Relaxed point defects in Li2ZnSi2Te2Se4 (P1)

Each is one defect in a periodic cell, named by the atoms that it adds and removes. Nearby atoms may have rearranged, and its site needn't be the most stable one. Unless it was free, the lattice is the bulk crystal's, which may come from another functional.

One Se vacancy (Li10Se19Si10Te10Zn5, charge +2), loosely relaxed in r2SCAN:
54
Lattice="3.7414 -6.1121 6.7132 10.3527 6.0607 -0.0194 -0.2415 12.1483 6.6145" pbc="T T T"
Te 4.388 3.578 2.289
Se 8.145 5.98 2.285
Se 0.972 1.988 2.434
Si 9.137 7.797 3.025
Si 6.297 2.492 3.334
Li 9.181 3.953 3.344
Li 5.812 6.045 3.295
Li 2.114 0.06 3.47
Li 1.778 4.185 3.49
Te 2.104 7.83 5.601
Te 9.065 7.841 5.633
Te 12.787 1.719 5.653
Te 5.847 1.794 5.68
Se 5.714 5.732 5.817
Se 9.123 11.834 5.774
Se 9.101 16.061 5.839
Se 2.381 -0.333 5.891
Se 2.388 3.786 5.902
Se 9.418 3.788 5.857
Se 2.122 11.848 5.858
Se 6.074 -2.261 5.951
Se 9.464 -0.35 6.001
Se 5.72 9.986 5.959
Zn 8.039 13.941 6.338
Si 8.281 -2.207 6.399
Si 11.592 3.86 6.449
Si 0.945 9.988 6.381
Si 7.927 10.013 6.404
Si 4.534 3.948 6.511
Zn 4.665 7.833 6.592
Zn 4.936 -4.376 6.685
Zn 11.607 7.785 6.655
Zn 8.424 1.751 6.782
Se 4.961 0.056 8.788
Se 8.246 6.07 8.867
Te 1.111 9.887 8.95
Se 11.613 12.099 8.857
Te 11.673 3.803 9.024
Te 8.17 9.981 8.977
Se 7.807 13.851 8.952
Te 4.742 3.897 9.064
Se 4.507 7.916 9.068
Se 11.507 7.941 9.108
Se 8.194 1.926 9.208
Si 5.984 1.776 9.715
Si 2.328 7.773 9.677
Si 9.315 7.799 9.663
Li 13.028 6.072 9.92
Li 6.04 6.127 10.046
Li 12.5 10.085 10.03
Li 9.124 4.1 10.144
Li 5.673 9.825 10.075
Li 9.495 12.181 10.132
Te 9.198 7.778 12.292

One Se vacancy (Li10Se19Si10Te10Zn5, charge -2), relaxed in r2SCAN:
54
Lattice="3.7414 -6.1121 6.7132 10.3527 6.0607 -0.0194 -0.2415 12.1483 6.6145" pbc="T T T"
Si 5.777 1.147 2.195
Se 8.156 6.053 2.283
Se 8.067 1.748 2.443
Se 1.028 1.994 2.445
Te 4.631 3.514 2.399
Te 11.569 3.856 2.381
Si 9.185 7.843 3.039
Li 2.444 0.106 3.337
Li 8.883 3.913 3.433
Li 5.846 5.909 3.388
Li 2.138 4.075 3.475
Te 5.842 1.898 5.642
Te 9.105 7.906 5.617
Se 9.135 11.875 5.634
Te 12.777 1.748 5.679
Te 2.142 7.891 5.678
Se 6.14 -2.334 5.807
Se 2.357 -0.303 5.822
Se 5.71 9.973 5.755
Se 9.1 16.016 5.829
Se 9.37 -0.439 5.946
Se 9.398 3.711 5.921
Se 5.708 5.826 5.932
Se 2.083 11.886 5.904
Se 2.476 3.865 5.963
Te 5.48 13.678 6.07
Si 7.909 10.109 6.32
Si 11.57 3.9 6.433
Si 0.913 10.022 6.426
Si 4.679 3.882 6.534
Si 8.275 -2.323 6.588
Zn 4.949 -4.27 6.681
Zn 8.203 1.618 6.742
Zn 4.69 7.922 6.679
Zn 11.674 7.877 6.656
Zn 8.143 13.881 6.656
Te 8.051 9.991 8.821
Se 8.245 6.119 8.921
Se 11.708 12.137 8.943
Se 4.961 -0.036 9.018
Te 11.724 3.864 9.002
Te 4.817 3.9 9.121
Se 11.451 7.988 9.062
Se 4.514 8.229 9.148
Se 8.207 1.794 9.219
Si 2.334 7.888 9.71
Si 6.001 1.741 9.768
Li 12.977 6.193 9.872
Si 9.235 7.901 9.879
Li 5.562 10.556 9.933
Li 9.094 4.062 9.961
Li 6.044 6.268 10.05
Li 12.561 10.02 10.014
Li 9.355 12.121 9.995

One Se vacancy (Li10Se19Si10Te10Zn5, charge +1, atomic moments summing to 0.5 μB), loosely relaxed in r2SCAN:
54
Lattice="3.7414 -6.1121 6.7132 10.3527 6.0607 -0.0194 -0.2415 12.1483 6.6145" pbc="T T T"
Te 4.335 3.306 2.235
Se 8.136 5.95 2.291
Se 0.938 1.99 2.436
Si 9.108 7.784 3.028
Li 9.253 3.852 3.241
Li 5.699 5.903 3.187
Si 6.567 2.998 3.405
Li 1.927 4.195 3.438
Li 2.242 0.155 3.471
Te 5.809 1.815 5.581
Te 2.104 7.841 5.598
Te 9.047 7.824 5.641
Te 12.777 1.708 5.657
Se 9.4 3.751 5.806
Se 5.675 5.73 5.762
Se 9.088 11.844 5.766
Se 6.044 -2.257 5.907
Se 2.353 -0.341 5.899
Se 2.387 3.785 5.896
Se 2.116 11.877 5.855
Se 9.125 16.04 5.876
Se 5.72 9.973 5.979
Se 9.401 -0.341 6.058
Si 11.557 3.849 6.434
Si 0.969 10.002 6.395
Si 7.934 10.013 6.417
Si 8.236 -2.215 6.455
Si 4.554 3.909 6.489
Zn 8.049 13.943 6.528
Zn 4.663 7.815 6.581
Zn 11.6 7.796 6.647
Zn 4.931 -4.339 6.681
Zn 8.283 1.758 6.762
Se 4.895 0.048 8.828
Se 8.268 6.068 8.875
Se 11.619 12.115 8.888
Te 11.618 3.774 9.011
Te 4.744 3.914 9.05
Te 1.222 9.948 8.961
Te 8.21 9.988 8.988
Se 7.752 13.729 8.995
Se 4.54 7.898 9.069
Se 11.53 7.939 9.102
Se 8.157 1.901 9.204
Si 5.943 1.768 9.702
Si 2.358 7.783 9.684
Si 9.342 7.802 9.676
Li 12.987 6.037 9.938
Li 5.694 9.855 10.031
Li 6.066 6.121 10.052
Li 12.515 10.082 10.058
Li 9.085 4.072 10.164
Li 9.496 12.249 10.184
Te 9.231 7.828 12.273

One Se vacancy (Li10Se19Si10Te10Zn5, charge -1, atomic moments summing to 0.5 μB), relaxed in r2SCAN:
54
Lattice="3.7414 -6.1121 6.7132 10.3527 6.0607 -0.0194 -0.2415 12.1483 6.6145" pbc="T T T"
Si 5.83 1.198 2.243
Te 4.658 3.556 2.325
Se 8.164 6.057 2.275
Se 8.1 1.78 2.389
Se 1.022 2.011 2.446
Te 11.583 3.853 2.382
Si 9.187 7.84 3.044
Li 5.841 5.95 3.344
Li 2.329 0.102 3.405
Li 8.908 3.94 3.427
Li 2.149 4.075 3.471
Te 5.791 1.849 5.584
Te 9.103 7.84 5.646
Te 12.76 1.75 5.689
Te 2.145 7.905 5.653
Se 9.15 11.824 5.73
Se 6.094 -2.286 5.815
Te 5.513 13.831 5.81
Se 9.125 16.034 5.816
Se 9.354 -0.364 5.92
Se 2.372 -0.315 5.883
Se 9.38 3.761 5.92
Se 5.678 5.796 5.887
Se 5.752 9.979 5.89
Se 2.103 11.905 5.906
Se 2.43 3.844 5.968
Si 0.938 10.037 6.426
Si 7.958 10.033 6.398
Si 8.244 -2.237 6.525
Si 4.643 3.853 6.49
Si 11.55 3.896 6.457
Zn 8.156 13.907 6.601
Zn 4.941 -4.265 6.679
Zn 8.169 1.68 6.701
Zn 11.661 7.847 6.664
Zn 4.673 7.881 6.677
Te 8.127 9.981 8.947
Se 11.716 12.142 8.923
Se 4.957 -0.045 9.01
Te 11.7 3.844 9.032
Se 8.214 6.077 8.959
Te 4.8 3.883 9.082
Se 11.474 7.949 9.122
Se 4.517 8.185 9.145
Se 8.195 1.825 9.185
Si 5.996 1.739 9.744
Si 2.336 7.885 9.717
Si 9.276 7.823 9.788
Li 13.008 6.112 9.944
Li 5.551 10.455 9.922
Li 12.568 10.053 10.017
Li 9.415 12.193 10.004
Li 9.108 4.027 10.071
Li 5.979 6.238 10.072

One Te vacancy (Li10Se20Si10Te9Zn5, charge +2), loosely relaxed in r2SCAN:
54
Lattice="3.7414 -6.1121 6.7132 10.3527 6.0607 -0.0194 -0.2415 12.1483 6.6145" pbc="T T T"
Te 4.597 3.829 2.266
Se 8.047 6.054 2.282
Si 5.778 1.645 2.388
Se 7.979 1.781 2.356
Se 4.624 -0.12 2.523
Se 0.988 1.934 2.49
Si 9.149 7.811 3.027
Li 2.18 -0.097 3.317
Li 8.889 3.975 3.389
Li 1.935 4.123 3.463
Li 5.861 6.053 3.592
Se 9.29 -0.346 5.645
Te 12.801 1.627 5.57
Te 8.993 7.81 5.632
Te 2.17 7.957 5.554
Se 2.331 -0.375 5.81
Se 2.671 3.348 5.803
Se 9.237 11.871 5.788
Se 6.008 -2.268 5.95
Se 9.409 3.679 5.886
Se 5.815 10.198 5.873
Se 2.105 11.848 5.983
Se 9.01 16.1 5.959
Se 5.3 5.886 6.135
Si 8.195 -2.169 6.399
Si 11.604 3.82 6.379
Si 0.88 9.995 6.384
Si 8.006 10.057 6.373
Zn 8.038 13.909 6.429
Zn 4.703 8.19 6.643
Zn 4.945 -4.356 6.747
Zn 11.518 7.684 6.687
Zn 8.859 1.579 6.951
Si 3.686 4.733 7.196
Se 1.919 5.882 8.575
Se 5.021 -0.006 8.791
Se 8.184 6.041 8.871
Te 8.245 9.969 8.941
Te 11.265 15.649 8.935
Te 11.754 3.822 8.96
Se 11.5 7.859 9.126
Se 4.748 8.213 9.132
Se 8.274 1.86 9.257
Te 4.728 3.883 9.346
Si 6.032 1.725 9.642
Si 9.295 7.748 9.647
Si 2.618 7.837 9.625
Li 9.618 12.211 9.65
Li 13.127 6.05 9.931
Li 9.201 4.092 10.053
Li 5.793 10.271 10.134
Li 6.044 6.212 10.167
Li 12.474 9.92 10.199
Te 9.177 7.835 12.275

One Te vacancy (Li10Se20Si10Te9Zn5, charge -2), relaxed in r2SCAN:
54
Lattice="3.7414 -6.1121 6.7132 10.3527 6.0607 -0.0194 -0.2415 12.1483 6.6145" pbc="T T T"
Se 4.668 0.645 2.31
Se 8.191 6.045 2.286
Se 1.032 1.943 2.37
Se 8.038 1.963 2.512
Li 2.946 3.747 2.937
Si 9.22 7.846 3.012
Si 5.788 2.463 3.157
Li 5.796 5.475 3.169
Li 2.516 0.182 3.398
Li 9.168 4.004 3.4
Se 5.95 -2.327 5.643
Te 2.108 7.829 5.645
Te 9.123 7.873 5.624
Te 12.687 1.71 5.652
Se 2.551 3.69 5.673
Te 5.899 1.711 5.756
Se 5.703 5.688 5.793
Se 2.006 11.861 5.788
Se 8.974 11.894 5.818
Se 9.083 15.957 5.842
Se 9.264 -0.409 5.944
Se 2.36 -0.32 5.888
Se 9.39 3.807 5.944
Se 5.725 9.881 5.914
Si 0.908 9.994 6.388
Si 7.921 10.01 6.445
Si 4.668 3.78 6.462
Si 11.567 3.895 6.462
Zn 4.888 -4.265 6.593
Zn 4.657 7.757 6.625
Zn 11.66 7.859 6.625
Zn 7.836 13.948 6.702
Si 7.95 -2.151 6.846
Zn 8.373 1.679 6.754
Se 11.596 12.108 8.927
Te 4.781 3.733 9.037
Te 11.718 3.847 9.042
Se 8.267 6.063 8.958
Te 1.143 9.977 8.97
Te 8.071 9.953 9.004
Se 5.114 -0.26 9.115
Se 4.497 8.022 9.095
Se 11.497 7.976 9.094
Se 8.277 1.712 9.253
Si 6.064 1.609 9.744
Si 2.306 7.824 9.678
Si 9.305 7.829 9.797
Li 5.33 10.497 9.779
Li 5.982 6.124 9.998
Li 13.099 6.088 9.997
Li 9.124 3.98 10.104
Li 12.536 10.078 10.058
Li 9.283 12.259 10.073
Te 9.113 7.878 12.362

One Te vacancy (Li10Se20Si10Te9Zn5, charge -1, atomic moments summing to 0.6 μB), relaxed in r2SCAN:
54
Lattice="3.7414 -6.1121 6.7132 10.3527 6.0607 -0.0194 -0.2415 12.1483 6.6145" pbc="T T T"
Se 4.677 0.296 2.228
Se 8.196 6.05 2.266
Se 7.928 1.976 2.395
Se 1.045 1.914 2.456
Si 5.622 2.256 2.804
Si 9.215 7.835 3.044
Li 5.84 5.905 3.211
Li 2.292 3.992 3.306
Li 2.509 0.075 3.373
Li 9.083 3.978 3.372
Te 5.832 1.808 5.586
Te 2.121 7.842 5.643
Te 9.116 7.823 5.647
Te 12.795 1.722 5.682
Se 2.458 3.779 5.834
Se 5.674 5.749 5.783
Se 2.039 11.828 5.787
Se 9.104 11.818 5.819
Se 9.094 15.948 5.803
Se 2.383 -0.353 5.875
Se 9.42 3.725 5.891
Se 5.765 9.901 5.887
Se 6.161 -2.338 6.002
Se 9.396 -0.434 6.053
Si 4.639 3.842 6.44
Si 0.907 9.983 6.393
Si 7.949 9.988 6.445
Si 11.588 3.859 6.456
Zn 11.67 7.803 6.609
Zn 7.967 13.878 6.601
Zn 4.981 -4.334 6.69
Zn 8.284 1.65 6.703
Zn 4.662 7.828 6.655
Si 8.324 -2.341 6.809
Se 8.26 6.064 8.884
Se 4.994 -0.084 8.983
Te 4.774 3.831 9.018
Te 11.729 3.835 9.037
Te 8.087 9.955 9.017
Se 11.575 12.14 8.956
Te 11.417 16.003 8.958
Se 11.519 7.955 9.069
Se 4.502 8.067 9.126
Se 8.199 1.836 9.186
Si 6.003 1.709 9.743
Si 2.308 7.842 9.704
Si 9.328 7.815 9.699
Li 13.045 6.091 10.009
Li 6.001 6.163 9.995
Li 12.528 10.086 10.019
Li 5.432 10.39 10.047
Li 9.146 4.033 10.08
Li 9.26 12.302 10.099
Te 9.225 7.738 12.268

One Li vacancy (Li9Se20Si10Te10Zn5, charge -1), relaxed in r2SCAN:
54
Lattice="3.7414 -6.1121 6.7132 10.3527 6.0607 -0.0194 -0.2415 12.1483 6.6145" pbc="T T T"
Se 8.152 6.058 2.267
Te 4.418 3.771 2.385
Se 1.031 2.04 2.487
Se 8.053 1.952 2.469
Si 9.218 7.829 3.008
Si 5.853 1.776 3.052
Li 2.555 0.162 3.321
Li 5.814 6.032 3.283
Li 9.108 4.056 3.391
Te 2.107 7.849 5.615
Te 9.124 7.845 5.636
Te 5.789 1.752 5.67
Te 12.78 1.751 5.67
Se 2.451 3.793 5.743
Se 5.723 5.73 5.837
Se 9.038 11.845 5.797
Se 2.02 11.869 5.821
Se 9.095 15.967 5.847
Se 6.061 -2.305 5.874
Se 9.372 -0.363 5.931
Se 2.341 -0.308 5.856
Se 9.398 3.793 5.891
Se 5.742 9.886 5.885
Si 4.558 3.882 6.443
Si 11.576 3.897 6.448
Si 0.928 9.988 6.41
Si 7.93 9.979 6.41
Si 8.214 -2.209 6.533
Zn 4.639 7.791 6.617
Zn 11.682 7.883 6.623
Zn 7.974 13.908 6.626
Zn 8.304 1.726 6.696
Zn 4.943 -4.321 6.78
Se 8.269 6.064 8.947
Se 4.613 12.115 8.908
Se 11.585 12.131 8.931
Se 5.071 -0.139 9.009
Te 4.746 3.826 9.018
Te 11.72 3.843 9.019
Te 8.115 9.935 8.99
Te 1.093 9.965 8.985
Se 4.49 7.961 9.094
Se 11.537 7.957 9.106
Se 8.189 1.923 9.156
Si 5.987 1.69 9.694
Si 2.303 7.835 9.697
Si 9.346 7.819 9.705
Li 5.992 6.112 10.017
Li 13.118 6.062 9.961
Li 5.526 10.092 10.008
Li 12.535 10.093 10.047
Li 9.314 12.232 10.024
Li 9.176 4.04 10.093
Te 9.203 7.821 12.316

One Zn vacancy (Li10Se20Si10Te10Zn4, charge -2), loosely relaxed in r2SCAN:
54
Lattice="3.7414 -6.1121 6.7132 10.3527 6.0607 -0.0194 -0.2415 12.1483 6.6145" pbc="T T T"
Se 4.799 -0.014 2.291
Se 1.023 1.966 2.321
Te 4.705 3.878 2.344
Se 8.181 6.056 2.341
Se 8.072 1.848 2.471
Si 9.302 7.837 2.991
Si 5.877 1.735 3.057
Li 2.462 0.158 3.279
Li 2.081 3.97 3.33
Li 9.137 4.001 3.353
Li 5.927 6.125 3.374
Te 13.137 2.002 5.647
Te 2.085 7.749 5.62
Te 9.079 7.841 5.648
Te 5.786 1.716 5.679
Se 2.277 -0.243 5.831
Se 9.007 11.788 5.804
Se 9.064 15.842 5.828
Se 6.241 -1.962 5.933
Se 2.434 3.813 5.87
Se 9.401 3.814 5.869
Se 5.746 5.737 5.873
Se 5.695 9.874 5.872
Se 9.695 -0.228 5.973
Si 0.915 9.954 6.345
Si 8.345 -1.989 6.438
Si 4.611 3.869 6.45
Si 11.605 3.873 6.382
Si 7.878 9.941 6.429
Zn 8.367 1.723 6.637
Zn 4.598 7.788 6.643
Zn 11.585 7.854 6.644
Zn 7.931 13.837 6.607
Te 1.1 9.939 8.933
Se 4.866 -0.063 8.971
Te 4.757 3.824 9.027
Te 11.7 3.8 8.978
Se 8.267 6.05 8.977
Te 8.026 9.923 9.008
Se 11.585 12.141 8.953
Se 8.139 1.843 9.132
Se 4.484 7.949 9.085
Se 11.479 8.008 9.116
Si 5.95 1.679 9.743
Si 9.298 7.832 9.738
Si 2.289 7.856 9.756
Li 12.926 6.068 9.983
Li 9.16 3.984 10.07
Li 5.987 6.103 10.057
Li 5.437 10.103 10.111
Li 12.529 10.128 10.073
Li 9.347 12.184 10.06
Te 9.147 7.88 12.331
Se 5.577 5.715 12.471

One Zn vacancy (Li10Se20Si10Te10Zn4, charge -1, atomic moments summing to 0.6 μB), loosely relaxed in r2SCAN:
54
Lattice="3.7414 -6.1121 6.7132 10.3527 6.0607 -0.0194 -0.2415 12.1483 6.6145" pbc="T T T"
Se 4.798 -0.032 2.297
Se 1.036 1.994 2.312
Se 8.191 6.089 2.292
Te 4.682 3.865 2.361
Se 8.066 1.856 2.472
Si 9.311 7.863 2.982
Si 5.878 1.717 3.052
Li 2.463 0.167 3.266
Li 9.139 4.018 3.318
Li 2.048 4.001 3.355
Li 5.935 6.133 3.363
Te 13.255 2.064 5.65
Te 2.077 7.743 5.62
Te 9.08 7.821 5.632
Te 5.803 1.72 5.68
Se 2.304 -0.247 5.819
Se 9.446 3.778 5.844
Se 8.988 11.782 5.808
Se 6.241 -1.806 5.922
Se 2.413 3.796 5.882
Se 5.735 5.707 5.861
Se 5.686 9.859 5.875
Se 9.039 15.844 5.854
Se 9.642 -0.237 5.964
Si 11.625 3.89 6.415
Si 0.896 9.936 6.35
Si 7.87 9.924 6.422
Si 8.374 -2.034 6.479
Si 4.582 3.862 6.47
Zn 4.599 7.769 6.625
Zn 7.915 13.828 6.613
Zn 8.364 1.745 6.676
Zn 11.585 7.837 6.658
Se 8.277 6.034 8.95
Te 1.112 9.938 8.938
Se 4.86 -0.042 8.954
Te 4.745 3.833 9.041
Te 11.703 3.823 8.997
Te 8.028 9.912 9.002
Se 11.587 12.138 8.997
Se 8.142 1.848 9.149
Se 4.502 7.923 9.076
Se 11.479 8.009 9.125
Si 5.947 1.693 9.744
Si 9.294 7.819 9.716
Si 2.312 7.858 9.738
Li 12.933 6.09 9.998
Li 9.325 12.177 10.043
Li 9.158 3.985 10.079
Li 6.009 6.08 10.05
Li 5.444 10.065 10.073
Li 12.525 10.115 10.1
Te 9.098 7.844 12.322
Se 5.551 5.707 12.471

One Si vacancy (Li10Se20Si9Te10Zn5, charge -4), relaxed in r2SCAN:
54
Lattice="3.7414 -6.1121 6.7132 10.3527 6.0607 -0.0194 -0.2415 12.1483 6.6145" pbc="T T T"
Se 8.172 6.02 2.267
Se 8.124 1.811 2.382
Te 4.7 3.794 2.38
Se 1.037 1.926 2.478
Si 9.199 7.797 3.048
Si 5.965 1.668 3.178
Li 2.589 0.094 3.415
Li 9.049 3.95 3.405
Li 5.905 6.161 3.502
Li 2.052 4.056 3.592
Te 5.782 2.136 5.588
Te 8.894 7.739 5.629
Te 12.778 1.736 5.683
Te 2.293 7.881 5.719
Se 9.214 11.848 5.806
Se 1.983 11.882 5.794
Se 9.062 15.961 5.753
Se 9.369 -0.352 5.878
Se 2.291 -0.282 5.902
Se 9.404 3.734 5.898
Se 2.294 3.763 5.929
Se 5.457 5.945 5.851
Se 5.802 10.224 5.89
Se 6.074 -2.27 5.963
Si 0.911 9.942 6.314
Si 11.574 3.896 6.417
Si 7.985 10.043 6.368
Zn 11.491 7.972 6.489
Zn 8.014 13.875 6.541
Si 8.259 -2.19 6.552
Zn 8.102 1.661 6.64
Zn 4.919 8.026 6.564
Zn 4.936 -4.323 6.728
Te 4.87 3.762 8.812
Se 4.599 12.105 8.929
Te 11.406 16.007 8.913
Te 11.732 3.809 9.015
Se 8.196 6.023 9.002
Te 8.098 9.905 8.969
Se 11.68 12.106 8.982
Se 4.994 -0.063 9.078
Se 8.172 1.788 9.114
Se 11.462 7.888 9.081
Se 4.52 8.059 9.144
Si 9.318 7.767 9.72
Si 2.342 7.863 9.685
Si 5.955 1.812 9.785
Li 5.831 5.984 9.946
Li 12.772 9.987 9.871
Li 9.121 3.925 10.048
Li 13.059 6.092 9.972
Li 9.386 12.158 9.991
Li 5.524 10.141 10.099
Te 9.187 7.808 12.335

One Si vacancy (Li10Se20Si9Te10Zn5, charge -3, atomic moments summing to 0.6 μB), loosely relaxed in r2SCAN:
54
Lattice="3.7414 -6.1121 6.7132 10.3527 6.0607 -0.0194 -0.2415 12.1483 6.6145" pbc="T T T"
Se 8.162 6.028 2.281
Se 8.145 1.809 2.384
Te 4.736 3.801 2.35
Se 1.054 1.917 2.487
Si 9.211 7.797 3.043
Si 5.979 1.663 3.136
Li 2.607 0.064 3.386
Li 9.035 3.952 3.413
Li 2.153 4.026 3.531
Li 5.882 6.16 3.463
Te 5.794 2.114 5.545
Te 9.004 7.786 5.642
Te 12.787 1.78 5.68
Te 2.206 7.912 5.676
Se 9.182 11.825 5.813
Se 1.988 11.877 5.769
Se 9.078 15.955 5.776
Se 2.343 -0.286 5.901
Se 9.36 -0.337 5.882
Se 9.403 3.755 5.912
Se 5.52 5.933 5.866
Se 5.787 10.145 5.872
Se 6.07 -2.275 5.964
Se 2.189 3.916 5.956
Si 11.57 3.911 6.448
Si 0.909 9.975 6.363
Si 7.961 10.021 6.394
Si 8.254 -2.185 6.533
Zn 8.012 13.871 6.548
Zn 8.101 1.67 6.647
Zn 11.636 7.93 6.569
Zn 4.786 7.997 6.576
Zn 4.948 -4.326 6.731
Te 4.816 3.716 8.804
Se 4.614 12.1 8.899
Te 11.398 16.011 8.949
Te 11.736 3.816 9.04
Se 8.197 6.021 8.972
Te 8.101 9.905 8.984
Se 11.67 12.114 8.986
Se 4.968 -0.108 9.083
Se 8.149 1.809 9.118
Se 11.477 7.897 9.108
Se 4.514 8.064 9.131
Si 5.927 1.777 9.744
Si 9.308 7.763 9.711
Si 2.338 7.863 9.69
Li 5.811 5.969 9.911
Li 12.748 10.014 9.918
Li 9.122 3.94 10.036
Li 13.045 6.079 9.996
Li 9.387 12.158 9.998
Li 5.527 10.146 10.099
Te 9.19 7.817 12.32

One interstitial Se atom (Li10Se21Si10Te10Zn5, charge -2), loosely relaxed in r2SCAN:
56
Lattice="3.7414 -6.1121 6.7132 10.3527 6.0607 -0.0194 -0.2415 12.1483 6.6145" pbc="T T T"
Se 8.254 6.065 2.212
Se 8.045 1.832 2.362
Se 1.117 2.03 2.426
Te 4.677 3.936 2.355
Si 5.863 1.767 2.988
Si 9.29 7.851 2.971
Li 2.598 0.104 3.122
Li 9.19 3.948 3.219
Li 2.134 4.164 3.384
Li 5.989 6.137 3.353
Se 2.352 -0.36 5.627
Te 5.802 1.941 5.611
Te 2.334 7.694 5.644
Te 9.181 7.734 5.579
Te 12.951 1.754 5.718
Se 9.453 3.748 5.78
Se 9.264 11.619 5.817
Se 9.3 -0.362 5.868
Se 2.479 3.927 5.853
Se 5.851 5.873 5.893
Se 5.844 9.964 5.88
Se 9.219 15.542 5.922
Se 5.673 -1.302 6.196
Si 11.623 3.864 6.351
Zn 11.783 7.829 6.388
Si 1.009 9.69 6.419
Si 8.023 9.856 6.435
Si 7.8 -2.004 6.483
Si 4.663 4.027 6.461
Zn 8.016 13.542 6.532
Zn 8.32 1.718 6.615
Zn 5.05 -3.621 6.685
Zn 4.781 7.92 6.703
Se 11.771 7.912 8.789
Te 11.806 3.852 8.948
Se 8.55 5.98 8.979
Te 8.2 9.759 8.966
Te 1.234 9.893 8.963
Se 4.694 12.031 8.991
Se 11.694 12.093 9.025
Se 4.854 0.107 9.078
Se 8.193 1.87 9.097
Te 4.818 3.993 9.053
Se 4.622 8.019 9.163
Si 9.688 7.746 9.653
Si 6.007 1.834 9.754
Si 2.437 7.798 9.756
Li 6.318 6.257 10.049
Li 9.312 12.145 9.974
Li 9.294 3.914 10.092
Li 12.967 6.144 10.087
Li 12.297 9.919 10.269
Li 5.649 10.08 10.371
Se 10.142 8.494 11.715
Se 5.219 5.493 12.214
Te 7.152 7.704 12.565

One interstitial Se atom (Li10Se21Si10Te10Zn5, charge -1, atomic moments summing to 0.6 μB), loosely relaxed in r2SCAN:
56
Lattice="3.7414 -6.1121 6.7132 10.3527 6.0607 -0.0194 -0.2415 12.1483 6.6145" pbc="T T T"
Se 8.247 6.055 2.183
Se 8.061 1.84 2.392
Se 1.141 1.97 2.442
Te 4.636 3.93 2.393
Si 5.863 1.757 2.978
Si 9.297 7.82 2.962
Li 2.617 0.061 3.204
Li 9.139 3.974 3.283
Li 5.989 6.145 3.325
Li 2.09 4.143 3.414
Te 5.775 1.873 5.607
Te 9.189 7.717 5.579
Te 2.284 7.82 5.642
Se 2.337 -0.351 5.691
Te 12.81 1.745 5.683
Se 9.396 3.789 5.825
Se 9.336 11.597 5.822
Se 9.227 -0.367 5.887
Se 2.46 3.93 5.891
Se 5.812 5.855 5.861
Se 5.88 9.962 5.896
Se 9.131 15.641 5.855
Se 5.57 -1.566 6.187
Si 11.574 3.88 6.373
Si 4.65 3.998 6.434
Zn 11.763 7.836 6.449
Si 0.92 9.828 6.397
Si 8.061 9.849 6.44
Si 7.761 -1.977 6.56
Zn 8.291 1.746 6.642
Zn 8.17 13.538 6.597
Zn 4.988 -3.933 6.688
Zn 4.765 7.923 6.686
Se 11.806 7.956 8.868
Te 1.151 9.933 8.946
Se 4.681 12.043 8.939
Se 4.928 0.107 9.023
Te 11.826 3.844 8.964
Te 4.892 3.998 9.014
Se 8.559 5.978 8.955
Te 8.214 9.76 8.984
Se 11.667 12.118 8.971
Se 8.225 1.901 9.12
Se 4.574 8.05 9.147
Si 9.698 7.733 9.63
Si 2.379 7.834 9.719
Si 6.041 1.836 9.755
Li 6.295 6.298 9.992
Li 9.322 12.135 9.992
Li 9.325 3.94 10.115
Li 13.039 6.113 10.061
Li 12.632 10.057 10.085
Li 5.628 10.114 10.291
Se 10.084 8.253 11.811
Se 5.217 5.668 12.252
Te 7.431 7.767 12.5

One interstitial Te atom (Li10Se20Si10Te11Zn5, charge -2), loosely relaxed in r2SCAN:
56
Lattice="3.7414 -6.1121 6.7132 10.3527 6.0607 -0.0194 -0.2415 12.1483 6.6145" pbc="T T T"
Se 8.041 5.995 2.168
Se 4.831 -0.057 2.444
Se 8.128 1.908 2.409
Te 4.606 3.784 2.402
Se 1.006 1.73 2.494
Te 8.032 9.946 2.834
Si 5.95 1.731 3.06
Si 9.158 7.636 3.106
Li 5.841 6.071 3.326
Li 1.991 3.883 3.426
Li 9.114 4.042 3.376
Li 2.615 0.055 3.655
Se 9.084 12.9 4.866
Si 7.877 9.736 5.472
Te 12.875 1.81 5.638
Te 5.845 1.74 5.676
Te 8.969 7.4 5.661
Te 2.091 7.855 5.659
Se 5.679 5.682 5.844
Te 5.528 13.95 5.77
Se 9.489 3.73 5.89
Se 2.375 3.806 5.922
Se 2.288 11.884 5.859
Se 9.355 -0.343 5.965
Se 5.681 9.868 6.046
Se 9.241 16.46 5.974
Se 6.009 -2.29 6.051
Se 2.337 -0.262 6.187
Si 8.209 -2.213 6.526
Si 4.562 3.82 6.452
Si 1.057 10.098 6.466
Zn 8.086 14.359 6.504
Zn 4.619 7.768 6.6
Zn 11.41 7.863 6.637
Zn 4.984 -4.423 6.728
Zn 8.364 1.769 6.748
Si 11.631 3.794 6.732
Te 9.372 11.218 6.785
Se 5.2 -0.126 8.888
Te 4.711 3.749 9.045
Li 13.062 6.267 9.019
Te 1.189 9.922 9.037
Se 11.614 12.091 9.003
Se 8.341 5.989 9.069
Se 4.564 7.882 9.071
Se 11.351 8.205 9.07
Se 8.226 1.952 9.22
Te 7.934 9.794 9.263
Si 2.404 7.768 9.73
Si 6.04 1.692 9.766
Si 9.236 7.845 9.875
Li 6.036 6.042 10.023
Li 9.252 12.074 10.043
Li 5.446 10.009 10.169
Li 12.536 10.115 10.195
Li 9.075 4.033 10.32
